Relaxed structures from a DFT study of an O vacancy near the interface of amorphous Hf0.5Zr0.5O2 on amorphous SiO2

They can include metastable forms and reference structures, such as a clean host or a free molecule. Learned potentials proposed many of the starting structures, and made any amorphous part.

A reaction's end (HHf20O149Si35Zr20, charge +1), relaxed in HSE06:
225
Lattice="11 0 0 0 11 0 0 0 24.4819" pbc="T T T"
O 7.045 3.724 0.088
Hf 8.027 7.378 0.126
Si 7.993 2.405 0.207
Zr 3.291 10.775 0.26
O 0.76 8.718 0.462
O 1.199 3.294 0.562
Hf 4.326 7.609 0.923
O 7.031 1.292 0.961
O 9.306 2.833 1.097
Zr 10.627 4.675 1.153
O 6.241 8.012 1.225
O 1.589 0.275 1.304
Hf 10.795 10.327 1.258
O 9.042 8.767 1.372
O 8.713 5.896 1.506
Zr 7.277 10.12 1.48
O 3.977 0.896 1.906
O 3.396 9.27 1.933
O 9.076 0.179 1.984
Zr 2.23 2.133 2.088
O 0.661 5.918 2.308
O 4.223 3.383 2.536
O 3.447 6.711 2.506
Hf 5.68 1.965 2.729
O 0.231 9.125 2.94
O 5.849 10.82 2.946
O 0.23 1.597 3.006
O 7.396 3.034 3.002
Hf 9.278 1.929 3.102
O 9.828 4.172 3.232
Hf 7.904 5.001 3.192
Hf 1.685 7.673 3.27
O 7.56 9.164 3.294
O 1.664 3.573 3.444
Zr 9.362 8.305 3.386
Zr 3.72 10.483 3.542
O 5.978 5.515 3.641
Zr 3.986 5.062 3.691
O 2.566 1.048 3.966
Zr 0.399 5.042 4.346
O 8.355 6.688 4.326
O 8.216 0.631 4.373
O 10.957 7.162 4.436
O 2.743 8.791 4.556
O 5.369 1.704 4.673
O 2.214 6.021 4.654
Zr 6.707 10.138 4.856
Hf 1.13 2.038 4.998
O 10.003 2.378 5.21
O 4.708 10.178 5.244
O 9.286 9.115 5.299
O 3.888 3.91 5.387
O 7.643 4.453 5.439
O 6.187 8.21 5.492
O 4.517 6.318 5.624
O 0.293 0.22 5.665
Zr 6.562 6.263 5.661
O 1.259 3.913 5.869
O 10.184 5.353 6.024
Zr 9.216 0.421 6.105
Zr 9.835 7.36 6.224
Hf 4.163 8.384 6.187
Hf 4.458 2.209 6.376
Zr 9.072 3.687 6.573
Hf 2.752 5.169 6.628
O 2.435 1.651 6.657
O 7.323 10.706 6.714
O 8.086 6.788 7.115
O 8.401 1.89 7.222
O 0.441 8.082 7.229
Zr 0.882 10.134 7.185
O 2.807 9.688 7.406
O 3.17 7.017 7.49
O 4.894 0.569 7.583
O 5.91 2.899 7.648
O 9.863 10.35 7.778
O 3.425 3.714 8.005
O 5.107 8.73 7.962
O 1.217 5.555 8.089
O 0.059 3.047 8.159
O 5.809 5.769 8.213
Zr 6.776 1.007 8.264
O 8.883 4.342 8.478
Zr 1.86 2.249 8.559
O 0.949 0.425 8.713
Hf 1.72 7.436 8.823
Hf 7.763 6.011 8.985
Hf 4.04 10.341 9.004
Hf 5.113 4.008 9.315
Zr 10.845 4.645 9.351
Hf 4.934 7.371 9.426
O 3.353 1.272 9.584
O 6.096 10.447 9.64
O 8.429 1.109 9.715
O 9.658 6.435 9.714
O 3.219 8.497 9.728
O 0.47 8.933 9.725
Zr 10.119 10.835 9.759
O 6.967 7.578 9.926
O 3.822 5.792 10.018
O 5.969 2.202 10.125
O 6.925 4.587 10.25
O 1.402 3.587 10.41
O 1.135 6.331 10.555
Hf 7.956 2.86 10.702
O 9.089 9.275 10.757
O 9.816 3.673 10.988
Zr 10.508 7.768 10.973
Zr 7.055 9.394 11.047
O 10.885 0.941 11.131
O 4.001 3.639 11.089
O 3.912 10.574 11.332
O 5.143 8.325 11.375
Hf 4.182 1.664 11.476
Hf 2.619 5.085 11.52
Hf 0.287 2.637 11.986
H 8.985 6.607 12.324
Si 4.185 9.295 12.273
O 7.336 10.883 12.264
O 2.37 1.878 12.439
O 7.827 2.417 12.564
O 0.251 7.745 12.755
O 5.412 1.54 12.993
O 0.99 4.356 13.094
O 3.485 5.889 13.107
O 7.303 8.188 13.111
O 2.919 8.694 13.081
Si 6.969 1.171 13.166
O 5.215 9.723 13.484
Si 8.402 7.09 13.609
O 0.306 1.887 13.843
Si 1.831 1.407 13.932
O 1.941 10.833 14.074
Si 6.15 8.662 14.245
Si 0.068 7.561 14.339
O 9.626 4.151 14.386
O 7.713 5.857 14.354
Si 4.323 6.023 14.472
O 5.359 7.294 14.486
Si 2.331 9.345 14.463
Si 0.229 4.53 14.56
O 9.473 7.816 14.562
O 7.399 0.891 14.691
O 5.073 4.6 14.703
O 0.413 6.103 14.866
O 2.768 2.128 15.004
O 1.021 8.623 15.052
Si 8.398 4.713 15.302
O 7.025 9.367 15.403
O 3.426 9.323 15.644
O 3.48 6.283 15.845
O 0.682 3.82 15.928
O 7.203 3.765 15.861
Si 7.636 10.836 15.867
Si 5.584 3.884 16.071
O 4.919 2.435 16.365
O 9.183 10.902 16.36
Si 3.374 1.978 16.492
O 9.125 5.387 16.564
O 3.087 0.494 17.023
O 0.289 1.405 16.977
Si 3.363 9.926 17.146
O 6.808 0.257 17.174
Si 0.88 2.913 17.244
O 5.056 4.799 17.315
Si 4.2 6.185 17.303
O 2.482 2.899 17.481
Si 9.983 0.641 17.571
O 5.313 7.329 17.556
O 4.757 9.815 17.869
O 2.359 9.047 18.049
Si 8.92 5.692 18.128
O 7.597 6.521 18.336
Si 6.163 10.355 18.326
O 9.138 1.797 18.362
O 3.089 6.463 18.444
O 0.152 3.445 18.594
O 10.171 6.552 18.64
Si 6.433 7.511 18.709
O 7.017 9.021 18.659
O 10.338 10.55 18.711
O 8.713 4.321 18.937
Si 2.59 7.859 19.137
Si 9.687 3.078 19.202
O 5.983 0.251 19.631
O 1.206 7.583 19.845
Si 10.667 7.227 20.009
O 5.893 7.128 20.187
Si 9.888 10.199 20.229
O 3.626 8.36 20.292
O 9.88 8.596 20.374
O 8.418 10.754 20.586
Si 7.015 0.505 20.825
O 9.676 2.834 20.816
O 7.203 2.089 20.939
O 10.466 6.166 21.222
Si 4.707 7.559 21.197
O 10.934 10.913 21.245
Si 8.358 2.847 21.765
O 3.936 6.284 21.823
O 7.819 4.321 22.125
O 6.31 10.977 22.168
O 5.374 8.51 22.352
Si 0.457 0.352 22.698
O 1.03 1.883 22.694
O 1.051 7.522 22.676
O 5.21 4.235 22.791
Si 10.674 6.61 22.765
O 2.611 4.125 22.91
Si 3.89 5.155 22.996
O 1.748 10.297 23.033
Si 6.102 9.729 23.131
O 8.534 2.06 23.188
Si 6.699 4.639 23.258
O 9.438 7.475 23.271
Si 1.976 2.822 23.635
Si 1.605 8.692 23.601
O 6.792 6.175 23.651
O 10.802 5.383 23.825
O 10.455 0.054 23.898
O 7.479 9.342 23.896
O 3.178 8.628 23.992
O 3.083 1.818 24.272
O 3.947 5.938 24.403
O 5.245 10.256 24.424

A reaction's end (HHf20O149Si35Zr20, charge +1), relaxed in HSE06:
225
Lattice="11 0 0 0 11 0 0 0 24.4819" pbc="T T T"
O 7.044 3.722 0.083
Hf 8.016 7.386 0.101
Si 7.997 2.405 0.194
Zr 3.278 10.763 0.27
O 0.762 8.695 0.447
O 1.193 3.294 0.557
Hf 4.32 7.587 0.932
O 7.041 1.286 0.951
O 9.306 2.831 1.091
Zr 10.616 4.677 1.12
O 6.232 8.02 1.226
Hf 10.785 10.306 1.217
O 1.563 0.277 1.307
O 9.031 8.766 1.36
O 8.701 5.877 1.451
Zr 7.269 10.123 1.475
O 3.959 0.884 1.913
O 3.376 9.255 1.936
O 9.093 0.177 1.985
Zr 2.228 2.139 2.088
O 0.65 5.916 2.284
O 4.217 3.364 2.534
O 3.433 6.697 2.514
Hf 5.672 1.956 2.733
O 0.23 9.137 2.918
O 5.833 10.823 2.94
O 0.239 1.658 3.024
O 7.388 3.028 2.989
Hf 9.277 1.931 3.094
Hf 7.884 4.998 3.127
O 9.809 4.181 3.209
Hf 1.678 7.681 3.255
O 7.558 9.194 3.295
O 1.721 3.61 3.45
Zr 9.363 8.336 3.377
Zr 3.691 10.477 3.548
O 5.947 5.508 3.595
Zr 3.932 5.031 3.699
O 2.557 1.055 3.974
Zr 0.389 5.053 4.308
O 8.322 6.698 4.257
O 8.211 0.644 4.381
O 10.944 7.173 4.405
O 2.705 8.798 4.559
O 5.374 1.7 4.684
O 2.198 6.021 4.661
Zr 6.682 10.169 4.849
Hf 1.119 2.045 5.006
O 9.982 2.39 5.208
O 4.676 10.184 5.245
O 9.29 9.113 5.293
O 3.865 3.904 5.418
O 7.592 4.465 5.417
Zr 6.542 6.305 5.549
O 6.163 8.246 5.47
O 4.516 6.319 5.636
O 0.272 0.238 5.669
O 1.211 3.916 5.877
O 10.141 5.358 5.929
Zr 9.198 0.462 6.129
Zr 9.8 7.348 6.195
Hf 4.125 8.377 6.204
Hf 4.44 2.187 6.385
Zr 9.03 3.712 6.517
O 2.422 1.645 6.661
Hf 2.696 5.143 6.655
O 7.31 10.721 6.714
O 8.031 6.808 7.094
O 8.372 1.933 7.25
O 0.378 8.041 7.248
Zr 0.862 10.088 7.15
O 3.041 7.013 7.449
O 2.795 9.69 7.381
O 4.864 0.54 7.597
O 5.868 2.861 7.692
O 9.848 10.352 7.765
O 3.38 3.687 8.036
O 5.052 8.655 7.985
O 1.127 5.517 8.134
O 0.042 2.953 8.223
Zr 6.75 0.957 8.289
O 9.012 4.562 8.349
O 5.708 5.718 8.316
Zr 1.847 2.172 8.586
O 0.975 0.325 8.714
Hf 7.628 5.978 8.933
Hf 1.649 7.393 8.879
Hf 4.016 10.313 9.023
Hf 5.062 3.935 9.349
Zr 10.825 4.537 9.397
Hf 4.861 7.35 9.499
O 3.337 1.232 9.629
O 6.056 10.386 9.638
O 8.398 1.024 9.722
O 3.149 8.488 9.733
O 0.362 8.83 9.739
Zr 10.118 10.737 9.761
O 6.922 7.547 9.91
O 3.689 5.787 10.032
O 5.912 2.124 10.18
O 6.966 4.446 10.168
O 9.367 6.182 10.261
O 1.384 3.506 10.443
O 0.996 6.272 10.604
Hf 7.888 2.711 10.787
O 9.067 9.236 10.784
O 9.765 3.512 10.972
O 10.885 0.851 11.133
O 3.981 3.611 11.137
Zr 7.059 9.359 11.093
H 9.001 5.986 11.163
Zr 10.511 7.736 11.213
O 5.111 8.282 11.406
O 3.911 10.534 11.395
Hf 4.151 1.614 11.536
Hf 2.566 5.029 11.566
Hf 0.264 2.54 12.012
O 7.296 10.957 12.189
Si 4.221 9.273 12.354
O 2.335 1.806 12.479
O 7.738 2.444 12.675
O 0.445 7.952 12.852
O 5.348 1.502 13.076
O 0.989 4.303 13.073
O 3.457 5.896 13.09
O 7.375 8.225 13.06
Si 6.913 1.146 13.216
O 2.996 8.675 13.21
Si 8.617 7.112 13.372
O 5.316 9.695 13.501
O 0.28 1.833 13.877
Si 1.805 1.347 13.983
O 1.889 10.774 14.143
O 7.819 5.918 14.185
Si 6.257 8.598 14.233
O 9.643 4.131 14.372
Si 4.326 6.037 14.438
O 5.413 7.254 14.435
Si 0.101 7.615 14.408
Si 0.228 4.53 14.54
O 9.514 7.87 14.562
Si 2.367 9.32 14.573
O 7.399 0.799 14.699
O 5.027 4.591 14.659
O 0.434 6.103 14.79
O 2.763 2.071 15.032
Si 8.398 4.796 15.202
O 1.103 8.563 15.224
O 7.086 9.284 15.436
O 3.493 9.388 15.721
O 7.202 3.846 15.773
O 3.501 6.341 15.814
O 0.699 3.833 15.91
Si 7.659 10.763 15.884
Si 5.593 3.918 16.025
O 4.946 2.465 16.346
O 9.203 10.888 16.373
Si 3.408 1.997 16.512
O 9.09 5.468 16.496
O 0.318 1.412 16.968
O 3.163 0.539 17.125
O 6.795 0.205 17.162
Si 0.902 2.927 17.226
Si 3.392 9.964 17.229
O 5.067 4.835 17.269
Si 4.229 6.232 17.268
O 2.504 2.94 17.468
O 5.364 7.354 17.52
Si 10.015 0.639 17.566
O 4.752 9.791 18.007
Si 8.918 5.701 18.073
O 2.342 9.095 18.09
O 9.168 1.783 18.368
O 3.128 6.515 18.416
O 7.603 6.507 18.391
Si 6.185 10.344 18.359
O 0.176 3.451 18.579
O 10.176 6.546 18.601
Si 6.445 7.516 18.712
O 7.052 9.019 18.694
O 10.374 10.546 18.702
O 8.729 4.308 18.851
Si 2.587 7.877 19.14
Si 9.706 3.088 19.175
O 6.037 0.282 19.636
O 1.206 7.541 19.826
Si 10.661 7.214 19.975
O 5.858 7.137 20.174
Si 9.918 10.194 20.214
O 3.588 8.369 20.33
O 9.892 8.591 20.352
O 8.463 10.772 20.602
Si 7.059 0.524 20.833
O 9.693 2.882 20.798
O 7.232 2.11 20.942
O 10.447 6.162 21.196
Si 4.691 7.569 21.202
O 10.982 10.897 21.223
Si 8.384 2.877 21.757
O 3.938 6.29 21.843
O 7.831 4.344 22.128
O 6.34 10.996 22.17
O 5.374 8.527 22.343
Si 0.475 0.341 22.68
O 1.041 1.874 22.69
Si 10.666 6.609 22.735
O 1.046 7.519 22.652
O 5.213 4.228 22.782
O 2.616 4.116 22.91
Si 3.894 5.147 22.999
O 1.763 10.287 23.041
Si 6.097 9.747 23.122
O 8.56 2.084 23.179
Si 6.697 4.641 23.253
O 9.432 7.471 23.254
Si 1.978 2.816 23.636
Si 1.614 8.673 23.588
O 6.77 6.178 23.65
O 10.801 5.38 23.794
O 10.452 0.037 23.862
O 7.468 9.35 23.897
O 3.182 8.603 23.994
O 3.078 1.813 24.288
O 3.95 5.913 24.417
O 5.233 10.277 24.41
